Relaxed point defects in Zn5Te4Se (P3m1)

Each is one defect in a periodic cell, named by the atoms that it adds and removes. Nearby atoms may have rearranged, and its site needn't be the most stable one. Unless it was free, the lattice is the bulk crystal's, which may come from another functional.

One interstitial H atom (HSe8Te32Zn40, charge +1), loosely relaxed in r2SCAN+rVV10:
81
Lattice="8.4617 0 0 4.2309 7.328 0 0 0 34.8023" pbc="T T T"
Te 4.241 0.005 2.638
Te 2.151 3.682 2.625
Te 6.369 3.681 2.611
Te 4.263 7.327 2.611
Zn 8.5 2.452 3.437
Zn 4.257 2.446 3.506
Zn 10.596 6.118 3.506
Zn 6.356 6.099 3.557
Se 8.09 2.245 5.963
Se 4.226 2.42 5.986
Se 6.297 6.103 6.022
Se 10.518 6.155 5.983
Zn 6.193 3.726 6.807
Zn 4.175 7.199 6.801
Zn 8.378 7.327 6.834
H 9.149 2.846 6.855
Zn 2.688 4.031 6.919
Te 10.515 3.634 9.378
Te 6.275 3.665 9.404
Te 8.419 7.312 9.418
Te 12.65 7.276 9.4
Zn 8.336 2.373 10.342
Zn 4.168 2.41 10.377
Zn 6.303 6.085 10.389
Zn 10.515 6.069 10.375
Se 4.224 2.461 12.785
Se 8.461 2.462 12.75
Se 6.34 6.125 12.794
Se 10.568 6.121 12.783
Zn 4.238 0.034 13.519
Zn 8.469 0.037 13.51
Zn 6.361 3.696 13.512
Zn 10.592 3.698 13.515
Te 6.327 3.631 16.116
Te 10.555 3.631 16.118
Te 8.443 7.297 16.122
Te 12.672 7.3 16.115
Zn 4.204 2.402 17.057
Zn 8.434 2.401 17.06
Zn 6.319 6.065 17.053
Zn 10.552 6.065 17.056
Te 4.22 2.455 19.663
Te 8.451 2.453 19.665
Te 6.336 6.118 19.66
Te 10.568 6.117 19.663
Zn 4.228 0.024 20.593
Zn 8.46 0.023 20.595
Zn 6.343 3.689 20.595
Zn 10.574 3.687 20.595
Te 2.112 3.631 23.212
Te 6.343 3.631 23.212
Te 4.228 7.295 23.212
Te 8.458 7.295 23.21
Zn 4.222 2.399 24.135
Zn 8.453 2.399 24.135
Zn 6.338 6.063 24.136
Zn 10.568 6.063 24.135
Te 4.236 2.439 26.763
Te 8.467 2.438 26.764
Te 6.351 6.103 26.764
Te 10.582 6.103 26.763
Zn 0.012 0.006 27.676
Zn 4.243 0.007 27.675
Zn 2.127 3.671 27.676
Zn 6.358 3.67 27.676
Te 2.119 3.638 30.316
Te 6.347 3.637 30.315
Te 4.232 7.3 30.315
Te 8.465 7.302 30.314
Zn 4.226 2.405 31.22
Zn 8.458 2.406 31.213
Zn 6.343 6.07 31.213
Zn 10.572 6.069 31.221
Te 4.239 2.461 33.873
Te 8.471 2.463 33.864
Te 6.36 6.129 33.863
Te 10.583 6.13 33.874
Zn 0.017 0.03 34.752
Zn 4.243 0.033 34.776
Zn 6.361 3.698 34.752
Zn 10.588 3.695 34.757

One interstitial H atom (HSe8Te32Zn40, charge -1), relaxed in r2SCAN+rVV10:
81
Lattice="8.4617 0 0 4.2309 7.328 0 0 0 34.8023" pbc="T T T"
Zn 4.211 0.035 0.028
Zn 6.36 3.675 0.002
Zn 10.578 3.7 0.046
Zn 8.434 0.014 0.08
Te 6.31 3.573 2.583
Te 10.514 3.679 2.638
Te 8.343 7.324 2.614
Te 12.562 7.26 2.666
Zn 6.233 6.008 3.498
Zn 4.161 2.425 3.592
Zn 8.433 2.369 3.573
Zn 10.377 6.08 3.734
Se 6.278 5.916 5.892
Se 8.452 2.516 5.988
Se 4.168 2.551 5.998
Se 10.346 6.282 6.096
Zn 10.48 3.912 6.628
Zn 6.293 3.605 6.693
Zn 3.908 0.093 6.792
Zn 0.969 0.514 7.027
H 2.416 1.056 7.557
Te 2.12 3.591 9.328
Te 6.369 3.619 9.361
Te 4.208 7.241 9.389
Te 8.515 7.248 9.455
Zn 4.231 2.386 10.248
Zn 8.473 2.349 10.277
Zn 10.573 5.964 10.315
Zn 6.343 6.066 10.296
Se 4.256 2.423 12.744
Se 8.486 2.414 12.761
Se 6.369 6.07 12.778
Se 10.613 6.064 12.79
Zn 2.152 3.641 13.434
Zn 6.381 3.644 13.434
Zn 4.268 7.31 13.434
Zn 8.501 7.315 13.402
Te 2.122 3.613 16.099
Te 6.349 3.616 16.1
Te 4.233 7.282 16.101
Te 8.465 7.278 16.081
Zn 4.227 2.378 17.006
Zn 8.458 2.388 17.008
Zn 6.343 6.055 17.006
Zn 10.569 6.051 17.005
Te 4.243 2.428 19.647
Te 8.472 2.428 19.649
Te 6.361 6.094 19.647
Te 10.59 6.092 19.647
Zn 2.135 3.659 20.571
Zn 6.364 3.661 20.571
Zn 4.252 7.322 20.571
Zn 8.483 7.324 20.573
Te 2.117 3.637 23.204
Te 6.346 3.638 23.204
Te 4.232 7.301 23.204
Te 8.462 7.302 23.205
Zn 4.224 2.407 24.146
Zn 8.455 2.408 24.14
Zn 6.339 6.071 24.145
Zn 10.57 6.071 24.142
Te 8.471 2.45 26.761
Te 4.24 2.455 26.768
Te 6.354 6.113 26.765
Te 10.584 6.119 26.763
Zn 0.018 0.021 27.711
Zn 4.245 0.024 27.711
Zn 6.369 3.683 27.714
Zn 10.591 3.69 27.709
Te 6.341 3.642 30.324
Te 10.567 3.649 30.317
Te 4.217 7.304 30.319
Te 8.446 7.309 30.319
Zn 4.21 2.413 31.268
Zn 8.451 2.406 31.275
Zn 6.323 6.075 31.28
Zn 10.552 6.079 31.273
Te 8.469 2.435 33.877
Te 4.214 2.464 33.866
Te 6.315 6.12 33.881
Te 10.549 6.127 33.872

One interstitial H atom (HSe8Te32Zn40, atomic moments summing to 0.5 μB), loosely relaxed in r2SCAN+rVV10:
81
Lattice="8.4617 0 0 4.2309 7.328 0 0 0 34.8023" pbc="T T T"
Zn 10.558 3.665 0.023
Te 6.297 3.65 2.601
Te 8.411 7.294 2.597
Te 12.653 7.275 2.605
Te 10.517 3.617 2.655
Zn 4.191 2.393 3.524
Zn 8.386 2.387 3.516
Zn 10.511 6.069 3.527
Zn 6.305 6.072 3.57
Se 8.081 2.207 5.99
Se 4.213 2.368 5.953
Se 6.346 6.116 6.013
Se 10.444 6.155 5.95
H 9.255 2.902 6.57
Zn 4.179 0.011 6.765
Zn 6.107 3.759 6.807
Zn 4.162 7.034 6.826
Zn 3.26 4.361 7.102
Te 10.525 3.648 9.342
Te 4.201 0.001 9.39
Te 6.303 3.661 9.415
Te 12.655 7.307 9.426
Zn 4.151 2.437 10.339
Zn 8.389 2.406 10.322
Zn 6.317 6.099 10.329
Zn 10.516 6.056 10.343
Se 4.22 2.461 12.78
Se 8.458 2.463 12.771
Se 6.343 6.128 12.775
Se 10.561 6.128 12.783
Zn 4.232 0.038 13.492
Zn 8.468 0.035 13.472
Zn 6.355 3.699 13.471
Zn 10.584 3.702 13.482
Te 2.102 3.631 16.117
Te 6.335 3.631 16.108
Te 4.22 7.296 16.108
Te 8.451 7.296 16.124
Zn 4.216 2.403 17.043
Zn 8.444 2.399 17.043
Zn 6.328 6.062 17.039
Zn 10.565 6.064 17.042
Te 4.226 2.457 19.666
Te 8.456 2.457 19.666
Te 6.34 6.121 19.662
Te 10.573 6.122 19.664
Zn 4.234 0.026 20.59
Zn 8.466 0.027 20.594
Zn 6.35 3.693 20.594
Zn 10.581 3.692 20.591
Te 2.113 3.634 23.213
Te 6.345 3.633 23.217
Te 4.23 7.296 23.216
Te 8.46 7.298 23.214
Zn 4.224 2.403 24.143
Zn 8.456 2.402 24.144
Zn 6.341 6.066 24.148
Zn 10.571 6.067 24.143
Te 4.237 2.451 26.769
Te 8.468 2.451 26.769
Te 6.353 6.116 26.774
Te 10.583 6.115 26.768
Zn 4.247 0.022 27.702
Zn 8.473 0.022 27.699
Zn 2.13 3.685 27.697
Zn 6.36 3.684 27.699
Te 2.114 3.641 30.321
Te 6.345 3.634 30.323
Te 4.226 7.301 30.322
Te 8.463 7.306 30.326
Zn 8.458 2.406 31.245
Zn 6.339 6.069 31.234
Zn 4.22 2.409 31.256
Zn 10.568 6.069 31.259
Te 8.447 2.442 33.869
Te 4.219 2.463 33.879
Te 6.344 6.121 33.854
Te 10.567 6.098 33.884
Zn 4.232 0.029 34.785
Zn 8.463 0.01 34.785
Zn 6.348 3.697 34.782

One interstitial Ag atom (AgSe8Te32Zn40), relaxed in r2SCAN+rVV10 with the lattice free:
81
Lattice="4.2438 7.3504 0 4.2438 -7.3504 0 0 0 -34.8676" pbc="T T T"
Zn 2.123 -3.676 -34.853
Zn 0.002 0 -34.852
Zn 4.244 0 -34.852
Zn 2.123 3.673 -34.852
Te 2.123 -3.676 -32.229
Te 0.001 -0.001 -32.228
Te 4.244 -0.001 -32.228
Te 2.123 3.674 -32.228
Zn 4.244 -4.901 -31.296
Zn 2.123 -1.226 -31.296
Zn 6.366 -1.226 -31.296
Zn 4.245 2.449 -31.296
Se 4.244 -4.901 -28.849
Se 2.123 -1.227 -28.849
Se 6.366 -1.226 -28.849
Se 4.245 2.45 -28.849
Zn 2.123 -3.676 -28.173
Zn 0.002 -0.001 -28.177
Zn 4.244 -0.001 -28.177
Zn 2.123 3.673 -28.177
Te 2.123 -3.676 -25.515
Te 0.003 0 -25.52
Te 4.243 0 -25.52
Te 2.123 3.672 -25.52
Zn 4.245 -4.902 -24.598
Zn 2.123 -1.225 -24.598
Zn 6.366 -1.226 -24.611
Zn 4.244 2.449 -24.598
Se 4.247 -4.902 -22.129
Se 2.123 -1.223 -22.129
Se 6.366 -1.226 -22.146
Se 4.242 2.448 -22.129
Zn 2.123 -3.676 -21.504
Zn 6.366 -3.671 -21.499
Zn 4.249 -0.003 -21.499
Zn 8.484 -0.003 -21.499
Te 2.123 -3.676 -18.812
Te 6.366 -3.644 -18.807
Te 4.273 -0.017 -18.807
Te 8.46 -0.017 -18.807
Zn 4.215 -4.884 -17.874
Zn 2.123 -1.26 -17.874
Zn 4.274 2.466 -17.874
Zn 6.366 -1.226 -17.806
Ag 2.123 1.224 -16.773
Te 4.21 -4.881 -15.162
Te 2.123 -1.266 -15.162
Te 6.366 -1.226 -15.174
Te 4.279 2.469 -15.162
Zn 4.247 -0.003 -14.227
Zn 2.123 3.677 -14.227
Zn 4.242 7.348 -14.227
Zn 2.123 -3.676 -14.101
Te 0.001 -0.001 -11.593
Te 4.245 -0.001 -11.593
Te 2.123 3.675 -11.593
Te 2.123 -3.676 -11.5
Zn 6.366 -1.226 -10.654
Zn 4.263 -4.912 -10.636
Zn 2.123 -1.205 -10.636
Zn 4.226 2.439 -10.636
Te 4.25 -4.905 -8.013
Te 2.123 -1.219 -8.013
Te 6.366 -1.226 -8.026
Te 4.239 2.446 -8.013
Zn 2.123 -3.676 -7.1
Zn 6.366 -3.672 -7.084
Zn 4.248 -0.003 -7.084
Zn 8.485 -0.003 -7.084
Te 2.123 -3.676 -4.471
Te 4.246 -0.002 -4.461
Te 2.123 3.676 -4.461
Te 4.243 7.349 -4.461
Zn 4.243 -4.9 -3.538
Zn 2.123 -1.228 -3.538
Zn 6.366 -1.226 -3.531
Zn 4.246 2.45 -3.538
Te 4.244 -4.901 -0.913
Te 2.123 -1.226 -0.913
Te 6.366 -1.226 -0.908
Te 4.245 2.449 -0.913

One interstitial Cl atom (ClSe8Te32Zn40), relaxed in r2SCAN+rVV10 with the lattice free:
81
Lattice="4.2356 7.3363 0 4.2356 -7.3363 0 0 0 -35.0384" pbc="T T T"
Te 4.237 -0.005 -32.443
Te 2.117 3.667 -32.443
Te 6.353 3.664 -32.433
Te 4.232 7.331 -32.443
Zn 4.241 -4.898 -31.496
Zn 2.117 -1.22 -31.496
Zn 6.353 -1.227 -31.49
Zn 4.229 2.438 -31.496
Se 4.245 -4.901 -29.058
Se 2.117 -1.215 -29.058
Se 6.353 -1.227 -29.051
Se 4.224 2.436 -29.058
Zn 6.353 3.664 -28.398
Zn 6.353 -3.665 -28.318
Zn 4.241 -0.007 -28.318
Zn 8.464 -0.007 -28.318
Te 6.353 3.664 -25.791
Te 6.353 -3.656 -25.684
Te 4.249 -0.012 -25.684
Te 8.456 -0.012 -25.684
Zn 4.207 -4.879 -24.781
Zn 2.117 -1.259 -24.781
Zn 4.263 2.458 -24.781
Zn 6.353 -1.227 -24.63
Se 4.139 -4.84 -22.366
Se 2.117 -1.337 -22.366
Se 4.33 2.496 -22.366
Se 6.353 -1.227 -22.2
Zn 6.353 3.664 -21.641
Zn 0.071 0.037 -21.516
Zn 4.163 0.037 -21.516
Zn 2.117 3.582 -21.516
Cl 2.117 1.219 -20.548
Te 6.353 3.664 -18.907
Te 6.353 -3.544 -18.737
Te 4.346 -0.068 -18.737
Te 8.359 -0.068 -18.737
Zn 4.246 -4.901 -17.934
Zn 2.117 -1.214 -17.934
Zn 4.223 2.435 -17.934
Zn 6.353 -1.227 -17.609
Te 4.228 -4.891 -15.25
Te 2.117 -1.234 -15.25
Te 4.241 2.445 -15.25
Te 6.353 -1.227 -15.04
Zn 0.042 0.021 -14.269
Zn 4.191 0.021 -14.269
Zn 2.117 3.614 -14.269
Zn 6.353 3.664 -14.293
Te 0.012 0.003 -11.628
Te 4.222 0.003 -11.628
Te 2.117 3.649 -11.628
Te 6.353 3.664 -11.648
Zn 4.229 -4.891 -10.7
Zn 2.117 -1.234 -10.7
Zn 6.353 -1.227 -10.736
Zn 4.241 2.445 -10.7
Te 4.232 -4.893 -8.067
Te 2.117 -1.229 -8.067
Te 6.353 -1.227 -8.09
Te 4.237 2.443 -8.067
Zn 6.353 -3.668 -7.15
Zn 4.239 -0.006 -7.15
Zn 8.467 -0.006 -7.15
Zn 6.353 3.664 -7.138
Te 4.235 -0.004 -4.517
Te 2.117 3.665 -4.517
Te 6.353 3.664 -4.509
Te 4.234 7.332 -4.517
Zn 4.236 -4.896 -3.585
Zn 2.117 -1.225 -3.585
Zn 6.353 -1.227 -3.586
Zn 4.233 2.441 -3.585
Te 4.234 -4.895 -0.957
Te 2.117 -1.227 -0.957
Te 6.353 -1.227 -0.96
Te 4.235 2.442 -0.957
Zn 4.235 -0.004 -0.025
Zn 2.117 3.665 -0.025
Zn 6.353 3.664 -0.018
Zn 4.234 7.332 -0.025

One interstitial P atom (PSe8Te32Zn40, net moment 1 μB), relaxed in r2SCAN+rVV10 with the lattice free:
81
Lattice="4.245 7.3435 -0.0038 4.2866 -7.3674 -0.0167 0.0845 -0.0305 -34.7662" pbc="T T T"
Te 2.281 -3.761 -32.164
Te 0.132 -0.075 -32.157
Te 4.39 -0.085 -32.178
Te 2.261 3.596 -32.159
Zn 6.521 -1.31 -31.268
Zn 4.416 -4.987 -31.246
Zn 2.265 -1.306 -31.242
Zn 4.395 2.364 -31.244
Se 4.421 -4.981 -28.793
Se 2.261 -1.301 -28.79
Se 6.51 -1.301 -28.817
Se 4.397 2.364 -28.792
Zn 2.277 -3.753 -28.09
Zn 0.119 -0.077 -28.124
Zn 4.385 -0.084 -28.07
Zn 2.277 3.617 -28.117
Te 2.372 -3.794 -25.45
Te 2.36 3.644 -25.484
Te 4.346 7.184 -25.49
Te 4.358 -0.096 -25.416
Zn 4.611 -5.084 -24.643
Zn 2.224 -1.332 -24.466
Zn 6.482 -1.303 -24.47
Zn 4.463 2.376 -24.537
Se 3.931 -3.539 -22.374
P 5.091 -5.43 -22.295
Se 4.478 2.342 -22.077
Se 6.509 -1.312 -22.022
Se 2.079 -1.065 -22.021
Zn 2.408 3.499 -21.373
Zn 4.336 -0.115 -21.331
Zn 8.445 0.023 -21.308
Zn 6.12 3.89 -21.19
Te 6.428 -3.738 -18.749
Te 4.282 -0.055 -18.689
Te 8.522 -0.051 -18.675
Te 6.363 3.652 -18.622
Zn 4.293 -4.936 -17.807
Zn 6.405 -1.293 -17.777
Zn 2.137 -1.227 -17.744
Zn 4.233 2.397 -17.748
Te 4.274 -4.925 -15.161
Te 6.398 -1.276 -15.143
Te 2.13 -1.238 -15.115
Te 4.25 2.412 -15.121
Zn 6.407 -3.728 -14.221
Zn 4.276 -0.044 -14.21
Zn 8.525 -0.035 -14.239
Zn 6.39 3.639 -14.232
Te 8.543 -0.052 -11.604
Te 4.283 -0.046 -11.581
Te 2.136 3.637 -11.574
Te 6.403 3.628 -11.596
Zn 4.288 -4.944 -10.676
Zn 2.145 -1.26 -10.675
Zn 6.417 -1.274 -10.678
Zn 4.273 2.411 -10.672
Te 4.289 -4.941 -8.045
Te 2.146 -1.257 -8.041
Te 6.414 -1.27 -8.046
Te 4.27 2.414 -8.039
Zn 4.283 -0.043 -7.129
Zn 2.141 3.641 -7.119
Zn 6.406 3.631 -7.13
Zn 4.264 7.313 -7.12
Te 2.175 -3.722 -4.493
Te 4.297 -0.051 -4.495
Te 0.031 -0.038 -4.484
Te 2.154 3.633 -4.487
Zn 4.308 -4.95 -3.585
Zn 2.164 -1.267 -3.578
Zn 6.43 -1.279 -3.587
Zn 4.288 2.405 -3.58
Te 4.308 -4.947 -0.952
Te 6.429 -1.275 -0.954
Te 2.161 -1.265 -0.945
Te 4.288 2.41 -0.948
Zn 2.18 -3.721 -0.031
Zn 0.035 -0.036 -0.023
Zn 4.298 -0.048 -0.042
Zn 2.159 3.635 -0.025

One interstitial Li atom (LiSe8Te32Zn40, net moment 0.6 μB), relaxed in r2SCAN+rVV10 with the lattice free:
81
Lattice="4.2494 7.3601 0 4.2494 -7.3601 0 0 0 -34.7664" pbc="T T T"
Te 2.127 -3.684 -32.183
Te 0.004 -0.003 -32.124
Te 4.25 -0.003 -32.125
Te 2.127 3.674 -32.125
Zn 4.202 -4.882 -31.214
Zn 2.127 -1.288 -31.214
Zn 6.377 -1.231 -31.167
Zn 4.302 2.478 -31.214
Li 2.127 1.223 -29.815
Se 4.287 -4.931 -28.761
Se 2.127 -1.19 -28.761
Se 4.217 2.429 -28.761
Se 6.377 -1.231 -28.737
Zn 2.127 -3.684 -28.077
Zn 6.377 -3.65 -28.006
Zn 4.281 -0.021 -28.006
Zn 8.472 -0.021 -28.006
Te 2.127 -3.684 -25.424
Te 4.254 -0.005 -25.386
Te 2.127 3.678 -25.386
Te 4.25 7.355 -25.386
Zn 4.242 -4.905 -24.462
Zn 2.127 -1.242 -24.462
Zn 4.261 2.455 -24.462
Zn 6.377 -1.231 -24.442
Se 4.251 -4.91 -22.022
Se 2.127 -1.232 -22.022
Se 6.377 -1.231 -22.006
Se 4.253 2.45 -22.022
Zn 2.127 -3.684 -21.351
Zn 0.005 -0.003 -21.344
Zn 4.25 -0.003 -21.344
Zn 2.127 3.673 -21.344
Te 2.127 -3.684 -18.692
Te 0.003 -0.004 -18.688
Te 4.251 -0.004 -18.688
Te 2.127 3.675 -18.688
Zn 4.251 -4.91 -17.778
Zn 2.127 -1.232 -17.778
Zn 6.377 -1.231 -17.779
Zn 4.253 2.45 -17.778
Te 4.252 -4.911 -15.136
Te 2.127 -1.231 -15.136
Te 6.377 -1.231 -15.136
Te 4.252 2.45 -15.136
Zn 2.127 -3.684 -14.224
Zn 0.003 -0.004 -14.226
Zn 4.252 -0.004 -14.226
Zn 2.127 3.676 -14.226
Te 2.127 -3.684 -11.582
Te 0.003 -0.004 -11.583
Te 4.252 -0.004 -11.583
Te 2.127 3.676 -11.583
Zn 4.252 -4.911 -10.672
Zn 2.127 -1.231 -10.672
Zn 6.377 -1.231 -10.675
Zn 4.252 2.449 -10.672
Te 4.252 -4.911 -8.029
Te 2.127 -1.231 -8.029
Te 6.377 -1.231 -8.033
Te 4.252 2.449 -8.029
Zn 2.127 -3.684 -7.118
Zn 4.253 -0.005 -7.121
Zn 2.127 3.678 -7.121
Zn 4.251 7.355 -7.121
Te 2.127 -3.684 -4.474
Te 4.255 -0.006 -4.478
Te 2.127 3.68 -4.478
Te 4.249 7.354 -4.478
Zn 4.255 -4.913 -3.572
Zn 2.127 -1.227 -3.572
Zn 6.377 -1.231 -3.555
Zn 4.249 2.447 -3.572
Te 4.259 -4.915 -0.929
Te 2.127 -1.222 -0.929
Te 6.377 -1.231 -0.909
Te 4.245 2.445 -0.929
Zn 2.127 -3.684 -0.063
Zn 0.005 -0.003 -0.004
Zn 4.249 -0.003 -0.004
Zn 2.127 3.673 -0.004

One interstitial C atom (CSe8Te32Zn40), relaxed in r2SCAN+rVV10 with the lattice free:
81
Lattice="8.4655 0.0098 0.0053 4.2243 -7.3891 -0.0574 -0.0215 -0.2839 -34.6525" pbc="T T T"
Zn 6.297 -4.189 -34.675
Zn 10.561 -4.138 -34.672
Zn 8.405 -0.438 -34.62
Te 6.279 -4.249 -32.043
Te 10.596 -4.147 -32.042
Te 8.388 -0.472 -31.968
Te 4.18 -0.426 -32.047
Zn 6.236 -1.784 -31.209
Zn 8.472 -5.367 -31.147
Zn 2.091 -1.711 -31.11
Zn 4.172 -5.456 -30.991
Se 6.084 -1.994 -28.801
Se 8.572 -5.243 -28.706
Se 2.18 -1.535 -28.716
Se 4.13 -5.197 -28.456
Zn 8.348 -1.087 -28.473
Zn 2.035 -3.811 -28.058
Zn 6.439 -4.228 -27.877
Zn 9.909 -7.091 -27.67
C 11.926 -6.856 -27.584
Te 4.14 -7.194 -25.505
Te 8.497 -7.41 -25.444
Te 2.047 -3.712 -25.387
Te 6.398 -3.724 -25.296
Zn 2.074 -1.226 -24.645
Zn 8.481 -5.019 -24.381
Zn 4.198 -4.798 -24.397
Zn 6.361 -1.219 -24.422
Se 2.083 -1.211 -22.126
Se 8.468 -4.95 -21.953
Se 4.216 -4.918 -21.973
Se 6.371 -1.252 -21.98
Zn 8.441 -7.427 -21.372
Zn 4.232 -7.403 -21.344
Zn 2.096 -3.66 -21.331
Zn 6.353 -3.711 -21.295
Te 4.217 -7.403 -18.706
Te 8.441 -7.419 -18.722
Te 2.098 -3.693 -18.686
Te 6.337 -3.708 -18.66
Zn 8.459 -4.965 -17.786
Zn 4.21 -4.949 -17.777
Zn 2.104 -1.257 -17.724
Zn 6.339 -1.255 -17.741
Te 4.216 -4.987 -15.144
Te 8.455 -4.987 -15.15
Te 2.106 -1.292 -15.1
Te 6.34 -1.288 -15.111
Zn 4.211 -7.449 -14.241
Zn 8.449 -7.446 -14.239
Zn 2.099 -3.76 -14.214
Zn 6.337 -3.756 -14.221
Te 4.208 -7.462 -11.612
Te 8.443 -7.457 -11.61
Te 2.096 -3.769 -11.583
Te 6.331 -3.765 -11.587
Zn 4.214 -5.012 -10.675
Zn 8.446 -5.009 -10.67
Zn 2.102 -1.318 -10.649
Zn 6.333 -1.317 -10.646
Te 4.215 -5.046 -8.045
Te 8.448 -5.043 -8.039
Te 2.104 -1.348 -8.018
Te 6.333 -1.347 -8.016
Zn 6.331 -3.81 -7.117
Zn 10.563 -3.802 -7.117
Zn 4.218 -0.117 -7.078
Zn 8.449 -0.114 -7.089
Te 6.326 -3.821 -4.488
Te 10.561 -3.808 -4.487
Te 8.441 -0.13 -4.458
Te 4.214 -0.129 -4.446
Zn 4.208 -5.078 -3.601
Zn 8.447 -5.061 -3.584
Zn 2.092 -1.372 -3.537
Zn 6.33 -1.378 -3.531
Te 4.207 -5.112 -0.972
Te 8.461 -5.081 -0.956
Te 2.087 -1.393 -0.904
Te 6.328 -1.423 -0.897
Zn 4.216 -0.153 -0.007

One interstitial F atom (FSe8Te32Zn40), relaxed in r2SCAN+rVV10 with the lattice free:
81
Lattice="8.4463 0.0099 0.0089 4.2146 -7.3275 0.0064 -0.0361 0.0088 -34.9359" pbc="T T T"
Te 8.39 -7.308 -32.321
Te 12.611 -7.306 -32.319
Te 6.284 -3.644 -32.325
Te 10.507 -3.642 -32.313
Zn 4.179 -4.876 -31.376
Zn 8.391 -4.868 -31.365
Zn 2.063 -1.205 -31.381
Zn 6.285 -1.204 -31.372
Se 4.182 -4.882 -28.939
Se 8.388 -4.87 -28.928
Se 2.06 -1.204 -28.944
Se 6.282 -1.206 -28.936
Zn 10.514 -3.644 -28.251
Zn 6.28 -3.641 -28.189
Zn 4.174 0.013 -28.205
Zn 8.388 0.014 -28.201
Te 8.386 -7.311 -25.571
Te 2.084 -3.648 -25.646
Te 6.28 -3.597 -25.558
Te 8.369 0.009 -25.57
Zn 8.414 -4.841 -24.679
Zn 4.18 -4.874 -24.636
Zn 2.051 -1.226 -24.637
Zn 6.265 -1.165 -24.444
Se 8.53 -4.808 -22.273
Se 4.108 -4.916 -22.216
Se 2.006 -1.273 -22.225
Se 6.181 -1.193 -22.066
Zn 2.104 -3.631 -21.515
Zn 8.316 -0.032 -21.504
Zn 8.154 -7.153 -21.386
Zn 6.319 -4.216 -21.301
F 6.458 -6.115 -20.646
Te 4.225 -7.32 -18.806
Te 2.114 -3.655 -18.821
Te 6.349 -3.599 -18.723
Te 4.285 -0.006 -18.729
Zn 4.241 -4.88 -17.884
Zn 8.443 -4.883 -17.857
Zn 2.133 -1.199 -17.889
Zn 6.393 -1.171 -17.792
Te 4.226 -4.884 -15.22
Te 8.463 -4.874 -15.2
Te 2.121 -1.22 -15.225
Te 6.355 -1.215 -15.161
Zn 4.238 -7.318 -14.266
Zn 8.44 -7.317 -14.275
Zn 2.123 -3.655 -14.277
Zn 6.339 -3.671 -14.276
Te 4.228 -7.316 -11.628
Te 8.443 -7.314 -11.632
Te 2.117 -3.654 -11.637
Te 6.338 -3.655 -11.634
Zn 4.227 -4.875 -10.701
Zn 8.451 -4.873 -10.704
Zn 2.122 -1.214 -10.705
Zn 6.343 -1.209 -10.713
Te 4.225 -4.879 -8.068
Te 8.449 -4.875 -8.068
Te 2.119 -1.217 -8.071
Te 6.342 -1.211 -8.075
Zn 4.218 -7.322 -7.14
Zn 8.444 -7.316 -7.136
Zn 2.111 -3.658 -7.141
Zn 6.336 -3.652 -7.14
Te 4.214 -7.321 -4.509
Te 8.437 -7.316 -4.505
Te 2.107 -3.657 -4.511
Te 6.33 -3.652 -4.508
Zn 4.219 -4.879 -3.575
Zn 8.442 -4.874 -3.57
Zn 2.111 -1.216 -3.578
Zn 6.334 -1.211 -3.575
Te 2.108 -1.219 -0.951
Te 4.215 -4.881 -0.949
Te 8.44 -4.876 -0.944
Te 6.33 -1.213 -0.949
Zn 8.432 -7.317 -0.005
Zn 12.654 -7.313 -0.002
Zn 6.325 -3.654 -0.009
Zn 10.548 -3.65 0.002

One interstitial N atom (NSe8Te32Zn40, net moment 1 μB), relaxed in r2SCAN+rVV10 with the lattice free:
81
Lattice="-4.238 -7.3743 -0.0428 -8.4759 0 0 0 -0.202 -34.759" pbc="T T T"
Te -10.591 -3.979 -32.172
Te -6.346 -3.979 -32.172
Te -8.468 -0.296 -32.139
Te -4.23 -0.268 -32.148
Zn -8.468 -5.194 -31.234
Zn -4.23 -5.217 -31.248
Zn -6.334 -1.533 -31.239
Zn -2.126 -1.533 -31.239
Se -8.468 -5.198 -28.778
Se -4.23 -5.247 -28.797
Se -6.323 -1.555 -28.79
Se -2.137 -1.555 -28.79
Zn -10.608 -4.003 -28.058
Zn -6.328 -4.003 -28.058
Zn -8.468 -0.354 -28.149
Zn -4.23 -0.285 -28.078
Te -8.468 -0.467 -25.54
Te -10.671 -4.013 -25.4
Te -6.266 -4.013 -25.4
Te -4.23 -0.213 -25.435
Zn -4.23 -5.455 -24.539
Zn -8.468 -5.112 -24.543
Zn -6.297 -1.532 -24.543
Zn -2.163 -1.532 -24.543
N -4.23 -5.892 -22.647
Se -8.468 -4.972 -22.066
Se -6.321 -1.276 -22.099
Se -2.139 -1.276 -22.099
Zn -8.468 -0.164 -21.555
Se -4.23 -4.498 -21.471
Zn -8.468 -7.44 -21.336
Zn -10.377 -3.569 -21.268
Zn -6.559 -3.569 -21.268
Te -4.23 -7.329 -18.883
Te -8.468 -7.381 -18.711
Te -6.406 -3.633 -18.639
Te -2.055 -3.633 -18.639
Zn -4.23 -4.902 -17.896
Zn -6.412 -1.165 -17.767
Zn -2.049 -1.165 -17.767
Zn -8.468 -4.947 -17.736
Te -4.23 -4.911 -15.223
Te -8.468 -4.926 -15.123
Te -6.362 -1.212 -15.139
Te -2.098 -1.212 -15.139
Zn -6.332 -3.682 -14.256
Zn -2.128 -3.682 -14.256
Zn -8.468 -7.389 -14.248
Zn -4.23 -7.343 -14.248
Te -8.468 -7.385 -11.62
Te -4.23 -7.371 -11.621
Te -6.345 -3.69 -11.619
Te -2.115 -3.69 -11.619
Zn -8.468 -4.927 -10.709
Zn -4.23 -4.922 -10.691
Zn -6.352 -1.246 -10.674
Zn -2.108 -1.246 -10.674
Te -8.468 -4.949 -8.073
Te -4.23 -4.948 -8.062
Te -6.35 -1.264 -8.043
Te -2.11 -1.264 -8.043
Zn -12.706 -7.409 -7.161
Zn -8.468 -7.408 -7.166
Zn -10.585 -3.722 -7.139
Zn -6.351 -3.722 -7.139
Te -10.588 -3.731 -4.508
Te -6.349 -3.731 -4.508
Te -8.468 -0.045 -4.487
Te -4.23 -0.044 -4.49
Zn -8.468 -4.97 -3.601
Zn -4.23 -4.971 -3.598
Zn -6.348 -1.282 -3.575
Zn -2.112 -1.282 -3.575
Te -8.468 -4.988 -0.97
Te -4.23 -4.995 -0.966
Te -6.348 -1.303 -0.942
Te -2.112 -1.303 -0.942
Zn -10.588 -3.764 -0.044
Zn -6.348 -3.764 -0.044
Zn -8.468 -0.078 -0.013
Zn -4.23 -0.069 -0.02
